Relaxed surfaces of Al8SbAs7 (F-43m)

Miller indices refer to the conventional cell with roughly a = 11.6 Å. A slab's termination, or an adsorbate's site, needn't be the most stable one. Unless it was free, the lattice is the bulk crystal's, which may come from another functional.

A (110) slab (24 Al, 21 As and 3 Sb atoms), relaxed in r2SCAN+rVV10 with the first 16 atoms held:
48
Lattice="8.1009 0 0 0 11.4563 0 0 0 24.4876" pbc="T T F"
Al 4.05 4.238 11.19
As 2.021 2.864 11.276
As 6.08 2.864 11.276
Al 0 4.3 11.266
As 2.029 8.592 11.268
As 6.071 8.592 11.268
Al 4.05 10.028 11.278
Al 0 9.967 11.353
As 0 0.006 13.297
As 4.05 0 13.297
Al 2.031 1.428 13.297
Al 6.07 1.428 13.297
As 0 5.722 13.297
Sb 4.05 5.728 13.297
Al 1.944 7.218 13.297
Al 6.157 7.218 13.297
As 2.045 2.801 7.046
As 6.056 2.801 7.046
As 2.077 8.336 7.041
As 6.024 8.336 7.041
Al 0 9.441 7.588
Al 0 3.913 7.732
Al 4.05 3.988 7.667
Al 4.05 9.586 7.715
Sb 0 0.019 9.184
Al 2.113 1.548 9.164
Al 5.988 1.548 9.164
Al 2.026 7.183 9.211
Al 6.075 7.183 9.211
As 4.05 0.025 9.252
As 0 5.77 9.288
As 4.05 5.779 9.273
As 2.011 2.876 15.307
As 6.09 2.876 15.307
As 2.012 8.66 15.294
As 6.089 8.66 15.294
Al 0 4.326 15.37
Al 0 10.087 15.406
Al 4.05 10.062 15.352
Al 4.05 4.256 15.495
Al 2.031 6.756 16.799
Al 6.07 6.756 16.799
Al 2.067 1.05 16.891
Al 6.033 1.05 16.891
As 0 5.606 17.46
As 4.05 5.623 17.542
As 4.05 11.294 17.471
Sb 0 11.243 17.839

A (310) slab (48 Al, 42 As and 6 Sb atoms), relaxed in r2SCAN+rVV10:
96
Lattice="11.4563 0 0 0 18.1141 0 0 0 25.1522" pbc="T T F"
As 7.993 8.706 7.211
As 8.164 17.631 7.193
Sb 6.228 1.393 7.528
As 6.2 10.373 7.774
As 0.02 10.796 7.807
As 0.045 1.585 7.906
Al 10.579 12.973 7.95
Al 10.617 3.767 8.042
Al 1.071 5.407 8.515
Al 7.499 6.79 8.572
Al 0.911 14.669 8.578
Al 7.434 15.819 8.551
As 2.988 13.532 8.707
As 3.129 4.269 8.789
Al 9.79 9.353 8.817
Al 9.844 0.137 8.947
As 8.472 4.565 8.948
As 8.451 13.627 8.93
Al 4.703 0.212 9.278
Al 4.784 9.251 9.366
Al 1.433 11.791 9.614
Al 1.447 2.644 9.678
Sb 11.382 7.404 9.732
Al 7.176 11.601 9.706
Al 7.091 2.642 9.797
As 11.298 16.405 9.887
As 5.64 7.117 10.061
As 5.611 16.243 10.055
As 2.869 0.881 10.719
As 2.856 9.984 10.667
Al 4.059 14.43 10.678
Al 4.165 5.254 10.76
Al 9.934 5.448 10.809
Al 9.932 14.522 10.807
As 8.513 0.945 10.862
As 8.58 9.961 10.875
As 11.429 12.664 11.53
As 11.437 3.617 11.551
Sb 5.71 12.627 11.616
Al 1.438 17.177 11.589
As 5.726 3.548 11.653
Al 1.455 8.226 11.697
Al 7.118 8.157 11.797
Al 7.094 17.249 11.807
As 2.817 6.341 12.518
As 2.789 15.376 12.535
Al 4.299 1.761 12.574
Al 9.938 1.931 12.556
As 8.546 6.338 12.634
Al 4.21 10.749 12.596
Al 10.027 10.919 12.579
As 8.517 15.418 12.617
Al 1.366 13.545 13.345
Al 1.39 4.523 13.355
Sb 11.438 0.053 13.537
Al 7.183 4.454 13.455
As 11.454 9.132 13.499
As 5.701 0.016 13.622
As 5.709 9.063 13.601
Al 7.166 13.617 13.563
As 2.852 2.718 14.278
Al 4.205 7.232 14.343
As 2.785 11.735 14.29
Al 4.204 16.271 14.345
Al 9.893 7.426 14.392
As 8.597 11.799 14.433
As 8.584 2.696 14.485
Al 9.787 16.364 14.474
As 11.368 5.563 15.091
As 11.339 14.55 15.097
As 5.57 14.389 15.265
Al 1.447 1.079 15.446
Sb 5.653 5.276 15.42
Al 1.363 10.038 15.355
Al 7.161 0.889 15.538
Al 7.175 10.036 15.474
Al 10.512 3.429 15.786
Al 10.432 12.468 15.874
As 2.744 8.114 16.205
Al 4.116 12.543 16.205
As 2.723 17.167 16.222
Al 4.062 3.327 16.335
As 8.858 8.411 16.363
As 8.716 17.262 16.446
Al 1.771 5.89 16.58
Al 6.799 7.273 16.637
Al 1.706 14.975 16.601
Al 6.639 16.125 16.574
Al 4.889 8.913 17.11
As 5.773 11.095 17.247
Al 4.85 17.821 17.202
As 5.748 1.884 17.345
As 0.472 2.307 17.379
Sb 0.5 11.287 17.624
As 2.265 3.974 17.941
As 2.436 13.163 17.959

A (311) slab (48 Al, 42 As and 6 Sb atoms), relaxed in r2SCAN+rVV10 with the first 32 atoms held:
96
Lattice="14.0311 0 0 4.677 15.512 0 0 0 23.436" pbc="T T F"
Sb 7.016 2.115 10.596
As 14.026 2.112 10.594
As 8.182 5.994 10.601
As 15.198 5.998 10.594
Sb 9.354 9.871 10.596
As 16.365 9.868 10.594
As 10.521 13.75 10.601
As 17.536 13.754 10.594
Al 4.583 2.849 11.045
Al 11.693 2.826 11.031
Al 5.843 6.699 11.022
Al 12.859 6.693 11.031
Al 6.921 10.605 11.045
Al 14.031 10.582 11.031
Al 15.197 14.449 11.031
Al 8.182 14.455 11.022
As 3.51 1.053 12.325
As 10.526 1.057 12.318
As 4.682 4.939 12.325
As 11.693 4.936 12.323
As 5.849 8.809 12.325
As 12.864 8.813 12.318
As 7.02 12.695 12.325
As 14.031 12.692 12.323
Al 1.216 1.834 12.703
Al 2.339 5.556 12.703
Al 3.555 9.59 12.703
Al 4.677 13.312 12.703
Al 8.232 1.749 12.842
Al 9.361 5.639 12.754
Al 10.57 9.505 12.842
Al 11.699 13.395 12.754
Sb 13.964 3.376 6.792
Sb 16.303 11.132 6.792
As 13.053 0.814 7.03
As 7.253 4.957 6.996
As 8.008 7.373 7.015
As 15.391 8.57 7.03
As 9.591 12.713 6.996
As 10.346 15.129 7.015
Al 12.067 4.709 7.973
Al 14.405 12.465 7.973
Al 3.886 0.821 8.091
Al 10.916 1.053 8.055
Al 5.11 4.947 8.085
Al 6.225 8.577 8.091
Al 13.254 8.809 8.055
Al 7.449 12.703 8.085
As 3.54 3.172 8.771
As 11.74 7.009 8.767
As 5.879 10.928 8.771
As 14.078 14.765 8.767
As 10.394 3.244 8.904
As 4.507 7.113 8.929
As 12.732 11 8.904
As 6.846 14.869 8.929
Al 15.131 3.841 9.244
Al 8.083 4.07 9.174
Al 9.277 7.612 9.161
Al 17.47 11.597 9.244
Al 10.422 11.826 9.174
Al 11.615 15.368 9.161
Al 13.872 0.093 9.279
Al 16.21 7.849 9.279
As 8.169 3.918 13.998
As 15.133 3.884 13.995
As 9.286 7.731 13.988
As 17.472 11.64 13.995
As 10.507 11.674 13.998
As 11.624 15.487 13.988
Sb 14.006 0.049 14.098
Sb 16.345 7.805 14.098
Al 4.612 0.68 14.553
Al 5.843 4.506 14.604
Al 12.767 4.619 14.572
Al 6.95 8.436 14.553
Al 8.182 12.262 14.604
Al 15.105 12.375 14.572
Al 11.536 0.727 14.66
Al 13.874 8.483 14.66
Al 2.993 4.032 15.548
Al 5.331 11.788 15.548
Al 8.756 0.216 15.588
Al 9.525 2.701 15.601
Al 11.094 7.972 15.588
Al 11.863 10.457 15.601
Al 3.844 6.45 15.709
Al 6.183 14.206 15.709
As 4.865 2.653 15.93
As 6.182 6.571 15.932
As 7.203 10.409 15.93
As 8.521 14.326 15.932
As 11.847 2.822 15.951
As 12.965 6.599 15.98
As 14.185 10.578 15.951
As 15.303 14.355 15.98

A (100) slab (16 Al, 14 As and 2 Sb atoms), relaxed in r2SCAN+rVV10 with the first 12 atoms held:
32
Lattice="8.1009 0 0 0 8.1009 0 0 0 25.798" pbc="T T F"
Sb 0 0 11.44
As 4.05 0 11.446
As 0 4.05 11.434
As 4.05 4.05 11.44
Al 4.05 2.031 12.868
Al 0 2.107 12.93
Al 0 5.994 12.93
Al 4.05 6.07 12.868
As 2.029 2.021 14.304
As 6.071 2.021 14.304
As 2.029 6.08 14.304
As 6.071 6.08 14.304
Al 4.05 2.14 8.427
As 1.773 2.053 8.496
As 6.328 2.053 8.496
As 2.263 6.044 8.474
As 5.838 6.044 8.474
Al 0 6.198 8.881
Al 2.163 8.091 9.899
Al 5.938 8.091 9.899
Al 2.041 4.064 10.001
Al 6.06 4.064 10.001
Al 2.008 8.092 15.713
Al 6.093 8.092 15.713
Al 2.012 4.059 15.75
Al 6.089 4.059 15.75
Al 0 2.039 17.044
As 4.05 0.288 17.119
As 0 4.318 17.199
Al 4.05 6.116 17.241
As 0 7.857 17.205
Sb 4.05 3.665 17.538

A (511) slab (40 Al, 35 As and 5 Sb atoms), relaxed in r2SCAN+rVV10 with the first 28 atoms held:
80
Lattice="8.1009 0 0 -4.0504 21.0467 0 0 0 25.3039" pbc="T T F"
As 0 9.354 10.719
As 4.05 9.356 10.713
As -2.029 19.873 10.718
As 2.029 19.873 10.718
Al 0 7.022 11.543
Al -2.02 17.538 11.55
Al 2.02 17.538 11.55
Al 4.05 7.078 11.623
As 2.021 2.732 11.822
As 6.08 2.732 11.822
As 0 13.25 11.827
Sb 4.05 13.252 11.821
Al 2.107 0.405 12.593
Al 5.994 0.405 12.593
Al 0 10.909 12.643
Al 4.05 10.819 12.681
As 2.021 6.622 12.923
As 6.08 6.622 12.923
As 0 17.149 12.924
As 4.05 17.151 12.918
Al 0 14.817 13.748
Al 2.031 4.286 13.754
Al 6.07 4.286 13.754
Al 4.05 14.873 13.828
Sb 0 0 14.026
As 4.05 -0.002 14.032
As -2.021 10.527 14.027
As 2.021 10.527 14.027
Sb -0.845 18.884 7.074
As -1.261 8.391 7.286
As 1.264 8.407 7.291
As -3.558 18.797 7.341
Al 0.007 11.978 8.332
As -0.239 1.542 8.401
As 4.34 1.538 8.418
As -2.286 12.061 8.358
As 2.295 12.093 8.365
Al 2.052 1.422 8.615
Al 1.786 6.473 8.57
Al 6.324 6.451 8.557
Al -0.109 16.899 8.591
Al 4.157 16.895 8.725
Al 6.115 9.748 9.326
Al 1.988 9.771 9.332
Al -0.01 20.265 9.325
Al 4.058 20.258 9.32
Sb 4.053 5.484 9.413
As 1.994 16.03 9.528
As 0.007 5.32 9.684
As -1.989 15.859 9.684
Al 1.937 13.589 10.325
Al -0.023 2.934 10.43
Al 4.086 2.962 10.415
Al -1.936 13.479 10.361
Al -0.153 18.693 14.828
Al 2.063 8.197 14.88
Al 6.093 8.189 14.883
Al 4.113 18.486 14.947
As 4.062 3.886 15.088
As -0.025 4.031 15.082
As -1.969 14.347 15.106
As 1.973 14.361 15.121
Al 4.105 1.583 15.961
Al -1.958 12.013 16.05
Al 1.929 12.015 16.047
Al 0.143 1.841 16.173
As 4.08 7.538 16.201
As 1.874 18.253 16.228
Al -2.641 16.261 16.388
As -2.007 18.551 16.425
Al 2.492 20.529 16.384
Al 2.931 16.073 16.515
Sb 0.034 8.291 16.649
Al 0.795 5.795 16.663
Al 4.037 9.771 16.817
Al 2.488 3.909 17.042
As -0.021 11.519 17.387
As 6.142 1.457 17.493
As 2.195 1.556 17.527
As 4.035 11.969 17.454

A (311) slab (48 Al, 42 As and 6 Sb atoms), relaxed in r2SCAN+rVV10 with the first 40 atoms held:
96
Lattice="14.0311 0 0 4.677 15.512 0 0 0 24.6427" pbc="T T F"
Al 14.031 2.03 10.455
Al 7.022 2.113 10.506
Al 15.247 6.064 10.455
Al 16.37 9.786 10.455
Al 9.361 9.869 10.506
Al 17.586 13.82 10.455
Al 8.232 5.979 10.594
Al 10.57 13.735 10.594
As 5.844 0.358 11.801
As 12.859 0.353 11.808
As 7.011 4.228 11.801
Sb 14.031 4.231 11.803
As 8.182 8.114 11.801
As 15.198 8.109 11.808
As 9.349 11.984 11.801
Sb 16.37 11.987 11.803
Al 3.505 1.053 12.238
Al 10.52 1.059 12.228
Al 4.677 4.942 12.238
Al 5.843 8.809 12.238
Al 12.859 8.815 12.228
Al 7.016 12.698 12.238
Al 11.598 4.964 12.252
Al 13.937 12.72 12.252
As 3.51 3.172 13.524
As 10.526 3.168 13.532
As 4.677 7.051 13.53
As 11.697 7.054 13.532
As 5.849 10.928 13.524
As 12.864 10.924 13.532
As 7.016 14.807 13.53
As 14.036 14.81 13.532
Al 8.232 3.949 13.909
Al 9.354 7.671 13.909
Al 10.57 11.705 13.909
Al 11.693 15.427 13.909
Al 1.216 3.864 14.048
Al 2.345 7.754 13.96
Al 3.555 11.62 14.048
Al 4.684 15.51 13.96
Sb 7.583 7.029 8.082
Sb 9.885 14.788 8.085
As 14.036 6.126 8.23
As 12.817 1.669 8.259
As 5.877 1.927 8.271
As 8.215 9.679 8.284
As 15.333 10.423 8.311
As 16.713 14.749 8.29
Al 14.132 8.455 8.552
Al 11.911 6.742 9.196
Al 5.229 6.96 9.18
Al 7.536 14.734 9.182
Al 3.973 2.929 9.278
Al 6.3 10.683 9.286
Al 14.513 14.748 9.28
Al 11.047 2.799 9.394
As 3.621 5.273 9.96
As 11.758 9.034 9.953
As 5.954 13.018 9.975
As 12.878 13.122 9.999
As 2.308 1.393 10.09
As 9.282 1.399 10.114
As 10.468 5.057 10.061
As 4.65 9.118 10.09
Al 13.633 10.816 10.096
As 7.997 6.047 15.152
As 15.178 6.042 15.218
As 16.308 9.849 15.2
As 10.473 13.777 15.213
As 17.426 13.869 15.237
As 13.896 2.08 15.263
Sb 9.297 9.836 15.317
Sb 7.423 2.002 15.48
Al 11.501 2.794 15.761
Al 12.849 6.743 15.757
Al 5.6 6.779 15.841
Al 14.034 10.653 15.821
Al 8.102 14.452 15.763
Al 15.01 14.586 15.767
Al 4.745 2.8 15.914
Al 6.856 10.645 15.866
Al 9.878 5.428 16.387
Al 1.778 2.32 16.742
Al 11.975 12.592 16.744
Al 2.538 4.789 16.763
Al 4.058 10.15 16.815
Al 4.79 12.646 16.786
As 9.769 1.319 16.856
Al 11.346 10.123 16.897
As 3.663 0.953 17.125
As 4.858 4.916 17.196
As 11.936 4.86 17.181
As 13.21 8.696 17.164
As 5.925 8.758 17.198
As 7.118 12.72 17.17
As 14.292 12.744 17.173

A (110) slab (24 Al, 21 As and 3 Sb atoms), relaxed in r2SCAN+rVV10:
48
Lattice="8.1009 0 0 0 11.4563 0 0 0 26.4397" pbc="T T F"
As 2.035 2.833 6.975
As 6.066 2.833 6.975
Al 4.05 3.909 7.616
Al 0 3.842 7.69
Sb 0 11.237 8.696
Al 2.069 1.377 9.041
Al 6.032 1.377 9.041
As 4.05 11.433 8.969
As 4.05 5.832 9.148
As 0 5.809 9.202
Al 2.025 7.012 9.744
Al 6.076 7.012 9.744
As 1.991 2.861 11.119
As 6.11 2.861 11.119
Al 4.05 4.185 11.14
Al 0 10.267 11.096
Al 4.05 10.321 11.09
Al 0 4.298 11.275
As 2.03 8.83 11.264
As 6.071 8.83 11.264
As 0 0.108 13.22
As 4.05 0.124 13.22
Al 2.022 1.539 13.22
Al 6.078 1.539 13.22
As 0 5.841 13.22
Sb 4.05 5.779 13.22
Al 1.954 7.345 13.22
Al 6.147 7.345 13.22
Al 0 4.298 15.164
As 2.03 8.83 15.176
As 6.071 8.83 15.176
As 1.991 2.861 15.321
As 6.11 2.861 15.321
Al 4.05 4.185 15.299
Al 0 10.267 15.344
Al 4.05 10.321 15.35
Al 2.025 7.012 16.696
Al 6.076 7.012 16.696
As 0 5.809 17.238
As 4.05 5.832 17.292
Al 2.069 1.377 17.398
Al 6.032 1.377 17.398
As 4.05 11.433 17.471
Sb 0 11.237 17.744
Al 0 3.842 18.75
Al 4.05 3.909 18.823
As 2.035 2.833 19.465
As 6.066 2.833 19.465

A (110) slab (40 Al, 35 As and 5 Sb atoms), relaxed in r2SCAN+rVV10 with the first 32 atoms held:
80
Lattice="8.1009 0 0 0 11.4563 0 0 0 32.5884" pbc="T T F"
As 0 0.006 13.297
As 4.05 0 13.297
Al 2.031 1.428 13.297
Al 6.07 1.428 13.297
As 0 5.722 13.297
Sb 4.05 5.728 13.297
Al 1.944 7.218 13.297
Al 6.157 7.218 13.297
Al 0 9.967 15.241
As 2.021 2.864 15.318
As 6.08 2.864 15.318
Al 0 4.3 15.328
As 2.029 8.592 15.327
As 6.071 8.592 15.327
Al 4.05 10.028 15.317
Al 4.05 4.238 15.404
Sb 0 0 17.348
Al 2.107 1.49 17.348
Al 5.994 1.49 17.348
As 0 5.728 17.348
As 4.05 5.734 17.348
Al 2.02 7.156 17.348
Al 6.081 7.156 17.348
As 4.05 11.45 17.348
Al 4.05 4.238 19.291
As 2.021 2.864 19.377
As 6.08 2.864 19.377
Al 0 4.3 19.367
As 2.029 8.592 19.369
As 6.071 8.592 19.369
Al 4.05 10.028 19.378
Al 0 9.967 19.454
As 2.047 2.825 7.032
As 6.054 2.825 7.032
As 2.082 8.287 7.051
As 6.019 8.287 7.051
Al 0 9.391 7.572
Al 0 3.92 7.746
Al 4.05 4.006 7.676
Al 4.05 9.548 7.719
Sb 0 0.008 9.113
Al 2.117 1.527 9.121
Al 5.984 1.527 9.121
As 4.05 0.004 9.243
Al 2.027 7.162 9.24
Al 6.074 7.162 9.24
As 0 5.753 9.333
As 4.05 5.759 9.318
As 2.012 2.812 11.248
As 6.089 2.812 11.248
Al 4.05 4.188 11.22
Al 0 4.269 11.309
As 2.019 8.606 11.271
As 6.082 8.606 11.271
Al 0 10.013 11.314
Al 4.05 10.033 11.296
Al 2.027 1.412 21.369
Al 6.074 1.412 21.369
As 0 5.702 21.393
Al 1.94 7.209 21.378
Al 6.161 7.209 21.378
As 4.05 11.445 21.385
Sb 4.05 5.682 21.462
As 0 11.433 21.463
As 2.009 2.846 23.399
As 6.092 2.846 23.399
As 2.013 8.639 23.389
As 6.087 8.639 23.389
Al 4.05 10.046 23.443
Al 0 4.3 23.467
Al 4.05 4.214 23.644
Al 0 10.054 23.557
Al 2.039 6.734 24.898
Al 6.061 6.734 24.898
Al 2.058 1.024 24.99
Al 6.043 1.024 24.99
As 0 5.59 25.55
As 4.05 11.278 25.561
As 4.05 5.608 25.675
Sb 0 11.232 25.983
